Relaxed structures from a DFT study of C at the coincidence interface of Ir(111) with N-terminated WC-type TaN(0001)

They can include metastable forms and reference structures, such as a clean host or a free molecule. Learned potentials proposed many of the starting structures, and made any amorphous part.

A periodic cell (CIr93N52Ta39), relaxed in r2SCAN with the first 42 atoms held:
185
Lattice="10.8748 0 0 -5.4374 9.4178 0 -0.4424 0.3898 22.8331" pbc="T T T"
Ta 2.518 2.429 19.241
Ta 5.437 3.144 19.211
Ta 8.373 3.817 19.227
Ta 0.431 4.548 19.25
Ta 3.359 5.335 19.235
Ta 6.307 6.026 19.199
Ta -1.634 6.714 19.235
Ta -3.7 8.926 19.242
Ta 7.546 0.942 19.285
Ta -0.363 1.655 19.287
Ta 1.271 7.481 19.29
Ta 4.24 8.224 19.278
Ta -0.823 9.672 19.267
N 5.052 4.891 20.339
N -2.933 5.482 20.339
N 4.171 2.059 20.404
N 7.041 2.669 20.366
N -0.926 3.288 20.415
N 2.119 4.188 20.413
N -0.013 6.172 20.416
N 3.01 7.044 20.401
N 6.004 7.678 20.366
N -2.02 8.349 20.378
N 9.274 0.473 20.512
N 1.413 1.151 20.454
N 0.789 9.212 20.477
Ir 5.238 0.463 22.201
Ir -0.283 5.341 22.249
Ir -0.427 0.524 22.306
Ir 2.227 0.54 22.324
Ir 7.886 0.484 22.339
Ir 3.841 2.701 22.312
Ir 6.597 2.845 22.31
Ir -1.568 2.986 22.341
Ir 2.414 5.045 22.276
Ir 5.122 5.132 22.324
Ir -3.023 5.276 22.327
Ir 3.671 7.456 22.255
Ir -4.503 7.576 22.338
Ir -1.763 7.695 22.265
Ir 1.035 7.58 22.386
Ir 1.052 2.857 22.463
Ir 6.935 4.041 1.649
Ir -1.248 8.755 1.639
Ir 0.116 1.697 1.717
Ir 2.858 1.656 1.706
Ir 5.602 1.659 1.651
Ir 8.314 1.71 1.674
Ir 4.218 3.995 1.662
Ir -1.227 4.091 1.675
Ir 1.482 4.053 1.694
Ir -2.611 6.417 1.661
Ir 0.103 6.417 1.676
Ir 2.835 6.351 1.665
Ir 5.535 6.365 1.66
Ir -4.003 8.736 1.685
Ir 4.199 8.733 1.681
Ir 1.499 8.752 1.676
Ir 1.477 0.906 3.901
Ir 4.215 0.891 3.867
Ir 6.926 0.897 3.879
Ir 9.628 0.907 3.9
Ir 2.855 3.239 3.877
Ir 5.57 3.246 3.871
Ir 0.117 3.276 3.898
Ir 8.274 3.264 3.881
Ir -1.25 5.622 3.894
Ir 1.492 5.602 3.903
Ir 4.2 5.592 3.881
Ir 6.911 5.607 3.877
Ir -2.591 7.968 3.88
Ir 0.137 7.966 3.898
Ir 2.85 7.957 3.873
Ir 5.547 7.952 3.895
Ir 0.128 0.123 6.089
Ir 2.843 0.135 6.081
Ir 5.576 0.111 6.081
Ir 8.288 0.11 6.11
Ir -1.24 2.483 6.11
Ir 1.471 2.485 6.105
Ir 4.195 2.473 6.101
Ir 6.928 2.469 6.112
Ir -2.604 4.831 6.111
Ir 0.116 4.839 6.107
Ir 2.831 4.828 6.113
Ir 5.56 4.815 6.107
Ir -3.95 7.181 6.095
Ir -1.234 7.191 6.107
Ir 1.487 7.179 6.12
Ir 4.208 7.168 6.099
Ir 0.077 1.697 8.313
Ir 2.795 1.734 8.312
Ir 8.263 1.679 8.332
Ir 5.557 1.783 8.288
Ir 4.162 4.019 8.335
Ir 6.906 4.041 8.339
Ir 1.429 4.06 8.341
Ir -2.562 6.423 8.334
Ir 0.142 6.369 8.323
Ir 5.578 6.35 8.318
Ir -1.24 8.742 8.288
Ir 4.227 8.711 8.291
Ir -3.928 8.772 8.292
Ir -1.288 4.09 8.365
Ir 2.846 6.331 8.366
Ir 1.559 8.643 8.356
C 0.1 9.577 9.488
Ir 5.659 7.936 10.449
Ir 9.615 0.808 10.468
Ir 1.436 0.964 10.459
Ir 8.032 3.133 10.535
Ir -0.09 3.272 10.499
Ir 2.636 3.372 10.516
Ir 4.402 5.406 10.517
Ir 7.112 5.637 10.535
Ir -1.013 5.888 10.529
Ir 3.038 7.753 10.502
Ir -2.559 8.071 10.464
Ir 4.158 1.118 10.556
Ir 7.007 0.655 10.685
N 0.001 6.255 12.243
N 4.234 1.94 12.331
N 7.153 2.679 12.295
N 2.146 4.06 12.313
N 5.025 4.799 12.302
N -2.941 5.535 12.346
N 2.911 7.066 12.334
N 0.91 9.183 12.346
N 9.298 0.503 12.421
N 1.302 1.154 12.429
N -0.707 3.298 12.381
N 5.85 7.776 12.42
N -2.124 8.402 12.372
Ta 7.553 0.97 13.515
Ta 2.569 2.405 13.495
Ta 5.481 3.127 13.484
Ta 8.417 3.835 13.483
Ta 0.464 4.596 13.451
Ta 3.366 5.325 13.452
Ta 6.272 6.01 13.477
Ta -1.64 6.714 13.47
Ta 1.24 7.469 13.462
Ta 4.183 8.198 13.537
Ta -3.73 8.908 13.545
Ta -0.799 9.637 13.469
Ta -0.377 1.677 13.566
N 9.218 0.469 15.017
N 1.293 1.194 15.012
N 4.213 1.918 14.968
N 7.143 2.638 14.967
N -0.808 3.357 14.991
N 2.125 4.105 14.954
N 5.046 4.825 14.951
N -2.894 5.52 14.96
N 0.024 6.254 14.953
N 2.941 6.994 14.975
N 5.876 7.709 14.997
N -2.056 8.429 14.98
N 0.848 9.162 14.979
Ta 7.552 0.947 16.397
Ta -0.388 1.674 16.409
Ta 2.538 2.407 16.375
Ta 5.462 3.126 16.353
Ta 8.394 3.842 16.366
Ta 0.444 4.573 16.362
Ta 3.366 5.305 16.355
Ta 6.3 6.022 16.355
Ta -1.642 6.743 16.359
Ta 1.276 7.473 16.374
Ta 4.203 8.196 16.395
Ta -3.73 8.92 16.387
Ta -0.809 9.647 16.373
N 5.032 4.826 17.734
N -2.897 5.534 17.739
N 9.235 0.464 17.817
N 1.293 1.197 17.783
N 4.205 1.926 17.766
N 7.131 2.625 17.762
N -0.811 3.357 17.774
N 2.104 4.105 17.758
N 0.029 6.262 17.775
N 2.937 6.998 17.779
N 5.887 7.718 17.764
N -2.047 8.443 17.765
N 0.859 9.163 17.808

A periodic cell (CIr92N52Ta39), relaxed in r2SCAN with the first 42 atoms held:
184
Lattice="10.8748 0 0 -5.4374 9.4178 0 -0.4424 0.3898 22.8331" pbc="T T T"
Ta 2.518 2.429 19.241
Ta 5.437 3.144 19.211
Ta 8.373 3.817 19.227
Ta 0.431 4.548 19.25
Ta 3.359 5.335 19.235
Ta 6.307 6.026 19.199
Ta -1.634 6.714 19.235
Ta -3.7 8.926 19.242
Ta 7.546 0.942 19.285
Ta -0.363 1.655 19.287
Ta 1.271 7.481 19.29
Ta 4.24 8.224 19.278
Ta -0.823 9.672 19.267
N 5.052 4.891 20.339
N -2.933 5.482 20.339
N 4.171 2.059 20.404
N 7.041 2.669 20.366
N -0.926 3.288 20.415
N 2.119 4.188 20.413
N -0.013 6.172 20.416
N 3.01 7.044 20.401
N 6.004 7.678 20.366
N -2.02 8.349 20.378
N 9.274 0.473 20.512
N 1.413 1.151 20.454
N 0.789 9.212 20.477
Ir 5.238 0.463 22.201
Ir -0.283 5.341 22.249
Ir -0.427 0.524 22.306
Ir 2.227 0.54 22.324
Ir 7.886 0.484 22.339
Ir 3.841 2.701 22.312
Ir 6.597 2.845 22.31
Ir -1.568 2.986 22.341
Ir 2.414 5.045 22.276
Ir 5.122 5.132 22.324
Ir -3.023 5.276 22.327
Ir 3.671 7.456 22.255
Ir -4.503 7.576 22.338
Ir -1.763 7.695 22.265
Ir 1.035 7.58 22.386
Ir 1.052 2.857 22.463
Ir -1.254 8.746 1.641
Ir 2.855 1.645 1.71
Ir 5.599 1.65 1.656
Ir 0.113 1.686 1.72
Ir 8.309 1.697 1.672
Ir 1.48 4.042 1.7
Ir 4.215 3.986 1.663
Ir 6.933 4.033 1.651
Ir -1.233 4.081 1.681
Ir 2.833 6.343 1.665
Ir -2.616 6.407 1.662
Ir 0.099 6.408 1.677
Ir 5.53 6.358 1.664
Ir -4.005 8.724 1.69
Ir 1.496 8.741 1.682
Ir 4.192 8.719 1.685
Ir 1.478 0.888 3.91
Ir 4.21 0.878 3.874
Ir 6.916 0.882 3.887
Ir 9.622 0.891 3.908
Ir 2.845 3.22 3.881
Ir 5.56 3.228 3.881
Ir 8.263 3.243 3.882
Ir 0.112 3.252 3.892
Ir -1.256 5.602 3.9
Ir 1.481 5.58 3.904
Ir 4.189 5.57 3.886
Ir 6.902 5.587 3.876
Ir 2.834 7.935 3.888
Ir 5.54 7.93 3.9
Ir -2.596 7.951 3.887
Ir 0.128 7.955 3.902
Ir -1.255 2.444 6.101
Ir 1.463 2.454 6.121
Ir 4.194 2.452 6.119
Ir 6.91 2.451 6.118
Ir -2.61 4.808 6.124
Ir 0.098 4.804 6.111
Ir 2.814 4.798 6.128
Ir 5.544 4.788 6.114
Ir 4.189 7.138 6.101
Ir -3.96 7.16 6.102
Ir -1.249 7.163 6.083
Ir 1.469 7.153 6.12
Ir -5.323 9.504 6.09
Ir -2.606 9.513 6.101
Ir 0.124 9.507 6.124
Ir 2.835 9.493 6.115
Ir 8.219 1.641 8.331
Ir 0.063 1.656 8.305
Ir 2.828 1.683 8.331
Ir -1.295 3.999 8.335
Ir 4.162 3.986 8.343
Ir -2.614 6.341 8.33
Ir 5.574 6.327 8.335
Ir 4.199 8.673 8.304
Ir -3.975 8.757 8.296
Ir -1.189 8.811 8.315
Ir 5.57 1.671 8.364
Ir 1.39 4.028 8.367
Ir 6.879 4.005 8.351
Ir 0.146 6.348 8.36
Ir 2.814 6.31 8.363
Ir 1.521 8.666 8.369
C -1.141 7.153 9.529
Ir 9.565 0.79 10.47
Ir 1.418 0.94 10.453
Ir 4.199 1.135 10.517
Ir 7.997 3.104 10.53
Ir -0.136 3.18 10.476
Ir 2.636 3.335 10.528
Ir 4.363 5.402 10.512
Ir 7.034 5.606 10.543
Ir 2.96 7.771 10.482
Ir 5.626 7.912 10.455
Ir -2.536 8.069 10.505
Ir 6.861 0.641 10.558
N 4.263 1.942 12.314
N 7.154 2.701 12.292
N 2.163 4.084 12.306
N 5.032 4.825 12.296
N -2.929 5.569 12.312
N 2.946 7.118 12.339
N 0.911 9.24 12.303
N 9.288 0.534 12.419
N 1.311 1.187 12.422
N -0.693 3.365 12.354
N 0.043 6.3 12.38
N 5.858 7.77 12.422
N -2.115 8.415 12.389
Ta 0.478 4.648 13.439
Ta 1.25 7.499 13.445
Ta 4.643 0.244 13.465
Ta 7.562 1.012 13.488
Ta -0.371 1.711 13.545
Ta 2.587 2.429 13.482
Ta 5.484 3.158 13.478
Ta 8.425 3.872 13.458
Ta 3.378 5.35 13.453
Ta 6.291 6.026 13.471
Ta -1.601 6.732 13.45
Ta 4.214 8.23 13.538
Ta -3.724 8.948 13.541
N -2.883 5.54 14.949
N 9.229 0.496 15.008
N 1.299 1.218 15.003
N 4.219 1.939 14.962
N 7.148 2.659 14.96
N -0.8 3.382 14.98
N 2.136 4.127 14.953
N 5.052 4.842 14.951
N 0.037 6.282 15.004
N 2.958 7.016 14.976
N 5.887 7.731 14.995
N -2.05 8.46 14.983
N 0.857 9.186 14.965
Ta 5.468 3.141 16.35
Ta 7.558 0.965 16.386
Ta -0.383 1.692 16.401
Ta 2.543 2.424 16.37
Ta 8.4 3.857 16.356
Ta 0.451 4.589 16.365
Ta 3.374 5.322 16.355
Ta 6.308 6.036 16.351
Ta -1.636 6.761 16.36
Ta 1.285 7.491 16.378
Ta 4.212 8.213 16.393
Ta -3.725 8.938 16.385
Ta -0.803 9.663 16.37
N 5.038 4.836 17.734
N -2.893 5.543 17.736
N 9.238 0.475 17.814
N 1.296 1.208 17.781
N 4.208 1.936 17.764
N 7.135 2.635 17.758
N -0.81 3.366 17.772
N 2.109 4.114 17.759
N 0.033 6.273 17.779
N 2.943 7.009 17.781
N 5.892 7.726 17.763
N -2.043 8.454 17.764
N 0.864 9.175 17.806

A periodic cell (CIr92N52Ta39), relaxed in r2SCAN with the first 42 atoms held:
184
Lattice="10.8748 0 0 -5.4374 9.4178 0 -0.4424 0.3898 22.8331" pbc="T T T"
Ta 2.518 2.429 19.241
Ta 5.437 3.144 19.211
Ta 8.373 3.817 19.227
Ta 0.431 4.548 19.25
Ta 3.359 5.335 19.235
Ta 6.307 6.026 19.199
Ta -1.634 6.714 19.235
Ta -3.7 8.926 19.242
Ta 7.546 0.942 19.285
Ta -0.363 1.655 19.287
Ta 1.271 7.481 19.29
Ta 4.24 8.224 19.278
Ta -0.823 9.672 19.267
N 5.052 4.891 20.339
N -2.933 5.482 20.339
N 4.171 2.059 20.404
N 7.041 2.669 20.366
N -0.926 3.288 20.415
N 2.119 4.188 20.413
N -0.013 6.172 20.416
N 3.01 7.044 20.401
N 6.004 7.678 20.366
N -2.02 8.349 20.378
N 9.274 0.473 20.512
N 1.413 1.151 20.454
N 0.789 9.212 20.477
Ir 5.238 0.463 22.201
Ir -0.283 5.341 22.249
Ir -0.427 0.524 22.306
Ir 2.227 0.54 22.324
Ir 7.886 0.484 22.339
Ir 3.841 2.701 22.312
Ir 6.597 2.845 22.31
Ir -1.568 2.986 22.341
Ir 2.414 5.045 22.276
Ir 5.122 5.132 22.324
Ir -3.023 5.276 22.327
Ir 3.671 7.456 22.255
Ir -4.503 7.576 22.338
Ir -1.763 7.695 22.265
Ir 1.035 7.58 22.386
Ir 1.052 2.857 22.463
Ir -1.245 8.744 1.643
Ir 2.861 1.645 1.711
Ir 0.119 1.685 1.718
Ir 5.603 1.651 1.66
Ir 8.315 1.704 1.681
Ir 1.487 4.04 1.703
Ir 4.226 3.986 1.67
Ir 6.937 4.032 1.655
Ir -1.228 4.081 1.688
Ir 2.84 6.34 1.667
Ir -2.611 6.405 1.667
Ir 0.108 6.404 1.68
Ir 5.544 6.355 1.667
Ir -3.998 8.726 1.688
Ir 1.502 8.742 1.679
Ir 4.202 8.72 1.685
Ir 1.488 0.885 3.92
Ir 4.223 0.87 3.871
Ir 6.931 0.878 3.882
Ir 9.637 0.885 3.903
Ir 2.854 3.216 3.88
Ir 5.566 3.221 3.898
Ir 8.286 3.238 3.903
Ir 0.126 3.253 3.904
Ir -1.237 5.606 3.902
Ir 1.496 5.58 3.907
Ir 4.199 5.57 3.888
Ir 6.917 5.59 3.907
Ir -2.582 7.95 3.884
Ir 2.853 7.937 3.877
Ir 5.55 7.933 3.896
Ir 0.145 7.952 3.909
Ir 1.478 2.439 6.133
Ir 4.21 2.444 6.127
Ir 6.921 2.446 6.123
Ir -1.24 2.452 6.126
Ir -2.604 4.809 6.114
Ir 0.125 4.801 6.133
Ir 2.835 4.786 6.137
Ir 5.563 4.788 6.118
Ir 1.49 7.149 6.122
Ir 4.209 7.137 6.101
Ir -3.941 7.16 6.109
Ir -1.224 7.161 6.11
Ir -5.303 9.506 6.099
Ir -2.577 9.514 6.101
Ir 0.146 9.504 6.124
Ir 2.849 9.493 6.118
Ir 0.09 1.638 8.322
Ir 8.248 1.645 8.334
Ir 2.838 1.665 8.333
Ir 1.449 3.995 8.341
Ir 6.905 4.005 8.345
Ir -1.281 4.064 8.349
Ir 5.585 6.325 8.326
Ir -2.539 6.423 8.341
Ir 0.152 6.366 8.331
Ir 4.242 8.678 8.301
Ir -3.931 8.758 8.31
Ir -1.194 8.766 8.325
Ir 5.585 1.65 8.352
Ir 4.198 3.974 8.355
Ir 2.842 6.301 8.358
Ir 1.505 8.644 8.373
Ir 9.55 0.741 10.443
Ir 5.651 7.935 10.428
Ir -2.498 8.099 10.431
Ir 4.235 1.016 10.5
Ir 8.015 3.093 10.535
Ir -0.145 3.16 10.519
Ir 4.394 5.391 10.508
Ir 7.115 5.634 10.525
Ir -1.025 5.848 10.524
Ir 2.986 7.75 10.474
Ir 6.869 0.644 10.552
Ir 2.63 3.207 10.551
C 1.254 1.96 11.219
N -0.014 6.274 12.23
N 1.265 1.235 12.293
N 4.248 1.945 12.27
N 7.14 2.699 12.291
N 2.151 4.131 12.331
N 5.023 4.836 12.299
N -2.948 5.549 12.34
N 2.912 7.095 12.321
N -2.145 8.465 12.332
N 0.888 9.223 12.279
N 9.311 0.549 12.41
N -0.74 3.312 12.417
N 5.859 7.833 12.393
Ta 4.619 0.25 13.439
Ta 1.228 7.505 13.43
Ta 7.55 0.993 13.478
Ta 2.587 2.465 13.508
Ta 5.464 3.156 13.463
Ta 8.399 3.861 13.486
Ta 0.456 4.623 13.455
Ta 3.366 5.354 13.456
Ta 6.273 6.056 13.467
Ta -1.662 6.756 13.454
Ta 4.185 8.234 13.517
Ta -3.736 8.957 13.529
Ta -0.405 1.711 13.611
N 5.045 4.851 14.95
N 0.019 6.282 14.941
N 0.842 9.181 14.95
N 9.207 0.491 15.008
N 1.297 1.223 14.987
N 4.21 1.944 14.952
N 7.132 2.655 14.96
N -0.819 3.384 15.005
N 2.128 4.13 14.963
N -2.9 5.548 14.956
N 2.941 7.02 14.967
N 5.877 7.736 14.982
N -2.073 8.448 14.958
Ta 5.46 3.143 16.346
Ta 6.298 6.041 16.35
Ta 7.544 0.962 16.384
Ta -0.391 1.692 16.414
Ta 2.537 2.425 16.373
Ta 8.388 3.859 16.365
Ta 0.44 4.592 16.363
Ta 3.366 5.326 16.356
Ta -1.646 6.761 16.352
Ta 1.273 7.491 16.361
Ta 4.2 8.215 16.388
Ta -3.734 8.939 16.375
Ta -0.814 9.662 16.36
N 5.032 4.837 17.733
N -2.899 5.547 17.737
N 9.23 0.473 17.816
N 1.293 1.206 17.782
N 4.205 1.935 17.761
N 7.127 2.634 17.759
N -0.814 3.369 17.776
N 2.102 4.115 17.759
N 0.027 6.276 17.772
N 2.935 7.011 17.776
N 5.887 7.731 17.759
N -2.05 8.456 17.758
N 0.855 9.173 17.8

A slab (CIr93N52Ta39), relaxed in r2SCAN with the first 42 atoms held:
185
Lattice="10.8748 0 0 -5.4374 9.4178 0 0 0 33.91" pbc="T T F"
Ta 2.518 2.429 13.333
Ta 5.437 3.144 13.303
Ta 8.373 3.817 13.319
Ta 0.431 4.548 13.342
Ta 3.359 5.335 13.327
Ta 6.307 6.026 13.291
Ta -1.634 6.714 13.327
Ta -3.7 8.926 13.334
Ta 4.614 0.254 13.359
Ta 7.546 0.942 13.377
Ta -0.363 1.655 13.379
Ta 1.271 7.481 13.382
Ta 4.24 8.224 13.37
N 5.052 4.891 14.431
N -2.933 5.482 14.431
N 1.413 1.151 14.546
N 4.171 2.059 14.496
N 7.041 2.669 14.458
N -0.926 3.288 14.507
N 2.119 4.188 14.505
N -0.013 6.172 14.508
N 3.01 7.044 14.493
N 6.004 7.678 14.458
N -2.02 8.349 14.47
N 9.274 0.473 14.604
N 0.789 9.212 14.569
Ir 5.238 0.463 16.293
Ir -0.283 5.341 16.341
Ir 3.671 7.456 16.347
Ir 2.227 0.54 16.417
Ir 7.886 0.484 16.431
Ir 10.448 0.524 16.398
Ir 3.841 2.701 16.404
Ir 6.597 2.845 16.402
Ir -1.568 2.986 16.433
Ir 2.414 5.045 16.368
Ir 5.122 5.132 16.416
Ir -3.023 5.276 16.419
Ir 6.372 7.576 16.43
Ir -1.763 7.695 16.357
Ir 1.035 7.58 16.478
Ir 1.052 2.857 16.555
N 9.226 0.483 6.527
N 1.279 1.205 6.517
N 4.205 1.928 6.51
N 7.135 2.653 6.512
N -0.811 3.379 6.517
N 2.118 4.103 6.511
N 5.044 4.825 6.499
N -2.903 5.549 6.502
N 0.025 6.276 6.518
N 2.954 7.001 6.521
N 5.879 7.723 6.51
N -2.07 8.447 6.513
N 0.858 9.174 6.527
Ta 4.619 0.231 7.511
Ta 7.551 0.958 7.52
Ta -0.394 1.684 7.52
Ta 2.531 2.405 7.507
Ta 5.458 3.126 7.494
Ta 8.393 3.853 7.499
Ta 0.45 4.579 7.508
Ta 3.373 5.303 7.5
Ta 6.297 6.027 7.487
Ta -1.647 6.752 7.5
Ta 1.284 7.479 7.519
Ta 4.206 8.209 7.516
Ta -3.746 8.929 7.505
N 9.227 0.471 9.108
N 1.277 1.196 9.098
N 4.204 1.915 9.089
N 7.136 2.632 9.09
N -0.808 3.36 9.096
N 2.111 4.094 9.09
N 5.038 4.82 9.076
N -2.897 5.538 9.078
N 0.032 6.268 9.096
N 2.949 7.002 9.1
N 5.878 7.726 9.088
N -2.06 8.442 9.091
N 0.866 9.162 9.107
Ta 5.459 3.126 10.446
Ta 6.299 6.028 10.439
Ta 4.627 0.231 10.468
Ta 7.555 0.95 10.481
Ta -0.391 1.675 10.481
Ta 2.531 2.406 10.463
Ta 8.392 3.844 10.452
Ta 0.442 4.574 10.465
Ta 3.365 5.307 10.454
Ta -1.644 6.75 10.454
Ta 1.28 7.477 10.481
Ta 4.209 8.203 10.474
Ta -3.735 8.926 10.46
N 5.034 4.828 11.832
N -2.899 5.535 11.834
N 9.237 0.465 11.908
N 1.288 1.196 11.873
N 4.203 1.928 11.863
N 7.131 2.625 11.857
N -0.815 3.352 11.87
N 2.103 4.104 11.861
N 0.027 6.265 11.88
N 2.942 7.003 11.88
N 5.889 7.721 11.854
N -2.052 8.447 11.861
N 0.861 9.167 11.909
Ir 2.422 2.052 18.637
Ir 5.157 2.051 18.586
Ir 7.868 2.093 18.607
Ir 1.047 4.441 18.623
Ir 3.786 4.391 18.594
Ir 6.496 4.429 18.583
Ir -1.669 4.474 18.61
Ir 2.4 6.745 18.591
Ir -3.05 6.805 18.592
Ir -0.338 6.806 18.603
Ir 5.1 6.753 18.593
Ir -4.439 9.128 18.623
Ir -1.694 9.149 18.57
Ir 1.054 9.143 18.601
Ir 3.758 9.119 18.613
Ir -0.323 2.084 18.652
Ir 1.046 1.29 20.847
Ir 3.77 1.274 20.809
Ir 6.479 1.277 20.815
Ir 9.194 1.286 20.833
Ir 2.409 3.632 20.81
Ir 5.131 3.631 20.814
Ir 7.844 3.641 20.814
Ir -0.311 3.658 20.834
Ir -1.677 6.007 20.831
Ir 1.047 5.995 20.828
Ir 3.758 5.987 20.809
Ir 6.481 5.995 20.812
Ir 2.395 8.346 20.81
Ir 5.105 8.347 20.828
Ir -3.031 8.35 20.827
Ir -0.315 8.352 20.833
Ir 5.129 0.494 23.046
Ir 7.841 0.491 23.044
Ir 3.771 2.855 23.038
Ir 6.48 2.855 23.038
Ir 2.4 5.218 23.034
Ir 5.125 5.203 23.046
Ir 7.84 5.219 23.042
Ir 3.759 7.556 23.032
Ir 6.487 7.558 23.047
Ir 2.412 0.508 23.056
Ir 10.558 0.488 23.069
Ir 1.06 2.861 23.058
Ir 9.193 2.858 23.054
Ir -0.315 5.207 23.059
Ir -1.681 7.575 23.068
Ir 1.039 7.564 23.069
Ir -0.302 2.074 25.215
Ir -1.651 4.412 25.245
Ir -3.011 6.791 25.243
Ir 5.108 6.768 25.22
Ir 3.766 9.133 25.236
Ir -4.39 9.157 25.248
Ir 2.407 2.087 25.262
Ir 5.124 2.067 25.263
Ir 7.835 2.065 25.252
Ir 3.775 4.42 25.25
Ir 6.453 4.4 25.259
Ir 1.053 4.452 25.284
Ir -0.313 6.777 25.293
Ir 2.349 6.769 25.275
Ir -1.64 9.114 25.299
Ir 1.015 9.092 25.293
Ir 3.826 1.317 27.387
Ir 6.421 1.287 27.388
Ir 7.775 3.633 27.374
Ir 2.513 3.702 27.379
Ir -0.305 3.77 27.444
Ir -1.816 5.927 27.397
Ir 3.733 5.948 27.371
Ir 6.457 6.014 27.379
Ir -3.085 8.305 27.403
Ir 5.118 8.279 27.412
Ir 2.497 8.363 27.383
Ir 9.115 1.242 27.481
Ir 1.154 1.254 27.487
C -0.3 2.121 28.413

A slab (CIr92N52Ta39), relaxed in r2SCAN with the first 42 atoms held:
184
Lattice="10.8748 0 0 -5.4374 9.4178 0 0 0 33.91" pbc="T T F"
Ta 2.518 2.429 13.333
Ta 5.437 3.144 13.303
Ta 8.373 3.817 13.319
Ta 0.431 4.548 13.342
Ta 3.359 5.335 13.327
Ta 6.307 6.026 13.291
Ta -1.634 6.714 13.327
Ta -3.7 8.926 13.334
Ta 4.614 0.254 13.359
Ta 7.546 0.942 13.377
Ta -0.363 1.655 13.379
Ta 1.271 7.481 13.382
Ta 4.24 8.224 13.37
N 5.052 4.891 14.431
N -2.933 5.482 14.431
N 1.413 1.151 14.546
N 4.171 2.059 14.496
N 7.041 2.669 14.458
N -0.926 3.288 14.507
N 2.119 4.188 14.505
N -0.013 6.172 14.508
N 3.01 7.044 14.493
N 6.004 7.678 14.458
N -2.02 8.349 14.47
N 9.274 0.473 14.604
N 0.789 9.212 14.569
Ir 5.238 0.463 16.293
Ir -0.283 5.341 16.341
Ir 3.671 7.456 16.347
Ir 2.227 0.54 16.417
Ir 7.886 0.484 16.431
Ir 10.448 0.524 16.398
Ir 3.841 2.701 16.404
Ir 6.597 2.845 16.402
Ir -1.568 2.986 16.433
Ir 2.414 5.045 16.368
Ir 5.122 5.132 16.416
Ir -3.023 5.276 16.419
Ir 6.372 7.576 16.43
Ir -1.763 7.695 16.357
Ir 1.035 7.58 16.478
Ir 1.052 2.857 16.555
N 9.226 0.483 6.527
N 1.279 1.205 6.517
N 4.205 1.928 6.51
N 7.135 2.653 6.512
N -0.811 3.378 6.517
N 2.118 4.103 6.511
N 5.044 4.825 6.499
N -2.903 5.549 6.502
N 0.025 6.276 6.518
N 2.954 7.001 6.521
N 5.879 7.722 6.51
N -2.07 8.447 6.513
N 0.858 9.174 6.527
Ta 4.619 0.231 7.511
Ta 7.551 0.958 7.52
Ta -0.394 1.684 7.52
Ta 2.531 2.405 7.506
Ta 5.458 3.126 7.494
Ta 8.393 3.853 7.498
Ta 0.45 4.579 7.508
Ta 3.373 5.303 7.5
Ta 6.297 6.027 7.487
Ta -1.646 6.752 7.499
Ta 1.284 7.479 7.519
Ta 4.206 8.209 7.516
Ta -3.746 8.929 7.505
N 9.227 0.471 9.108
N 1.277 1.196 9.098
N 4.204 1.915 9.088
N 7.136 2.632 9.09
N -0.809 3.36 9.096
N 2.111 4.094 9.09
N 5.038 4.82 9.076
N -2.897 5.538 9.078
N 0.032 6.268 9.096
N 2.949 7.003 9.1
N 5.878 7.726 9.088
N -2.06 8.442 9.091
N 0.866 9.162 9.107
Ta 5.459 3.126 10.446
Ta 6.299 6.028 10.439
Ta 4.627 0.231 10.468
Ta 7.555 0.95 10.481
Ta -0.391 1.675 10.481
Ta 2.531 2.406 10.463
Ta 8.392 3.844 10.452
Ta 0.442 4.574 10.464
Ta 3.365 5.307 10.454
Ta -1.644 6.749 10.454
Ta 1.28 7.476 10.481
Ta 4.209 8.203 10.474
Ta -3.735 8.926 10.46
N 5.034 4.829 11.832
N -2.899 5.535 11.835
N 9.237 0.465 11.908
N 1.288 1.196 11.873
N 4.203 1.928 11.863
N 7.131 2.625 11.857
N -0.815 3.352 11.87
N 2.103 4.104 11.861
N 0.027 6.265 11.88
N 2.942 7.003 11.88
N 5.889 7.721 11.854
N -2.052 8.447 11.861
N 0.861 9.168 11.909
Ir 2.422 2.054 18.638
Ir 5.156 2.051 18.584
Ir 7.866 2.093 18.604
Ir 1.047 4.441 18.624
Ir 3.783 4.394 18.594
Ir 6.496 4.429 18.58
Ir -1.669 4.473 18.608
Ir 2.4 6.745 18.593
Ir -3.05 6.804 18.588
Ir -0.337 6.804 18.597
Ir 5.098 6.752 18.593
Ir -4.443 9.129 18.623
Ir -1.696 9.149 18.57
Ir 1.054 9.14 18.606
Ir 3.758 9.121 18.621
Ir -0.323 2.082 18.654
Ir 1.045 1.287 20.844
Ir 3.77 1.274 20.805
Ir 6.478 1.28 20.812
Ir 9.193 1.295 20.84
Ir 2.413 3.631 20.812
Ir 5.132 3.633 20.81
Ir 7.842 3.644 20.814
Ir -0.314 3.656 20.835
Ir -1.675 6.004 20.826
Ir 1.04 5.987 20.831
Ir 3.759 5.988 20.812
Ir 6.487 5.993 20.807
Ir -3.028 8.347 20.822
Ir 2.389 8.346 20.826
Ir 5.112 8.343 20.835
Ir -0.316 8.351 20.828
Ir 2.41 0.506 23.047
Ir 5.128 0.493 23.042
Ir 3.768 2.858 23.036
Ir 6.483 2.861 23.041
Ir 2.399 5.213 23.039
Ir 5.124 5.21 23.028
Ir 7.847 5.216 23.043
Ir 3.76 7.56 23.035
Ir 6.484 7.563 23.04
Ir 7.838 0.495 23.052
Ir 10.561 0.496 23.085
Ir 9.196 2.848 23.056
Ir 1.051 2.856 23.065
Ir -0.313 5.196 23.064
Ir -1.685 7.567 23.054
Ir 1.047 7.566 23.058
Ir -0.323 2.08 25.235
Ir 2.432 2.082 25.239
Ir 5.128 2.06 25.248
Ir 7.82 2.083 25.243
Ir 3.779 4.434 25.233
Ir 6.47 4.451 25.223
Ir -0.323 6.773 25.229
Ir 5.11 6.785 25.216
Ir -4.385 9.132 25.228
Ir 3.747 9.148 25.245
Ir -1.651 4.447 25.284
Ir 1.042 4.48 25.308
Ir -2.982 6.75 25.3
Ir 2.346 6.778 25.283
Ir -1.646 9.08 25.274
Ir 1.009 9.085 25.295
Ir 1.145 1.247 27.404
Ir 6.333 1.176 27.405
Ir 3.8 1.251 27.367
Ir -0.077 3.506 27.432
Ir 2.594 3.664 27.383
Ir 3.743 5.955 27.364
Ir 6.409 5.983 27.357
Ir 5.111 8.346 27.411
Ir -3.141 8.365 27.378
Ir 2.493 8.409 27.383
Ir 9.165 1.282 27.497
Ir 7.313 3.575 27.499
C -1.836 3.236 28.054
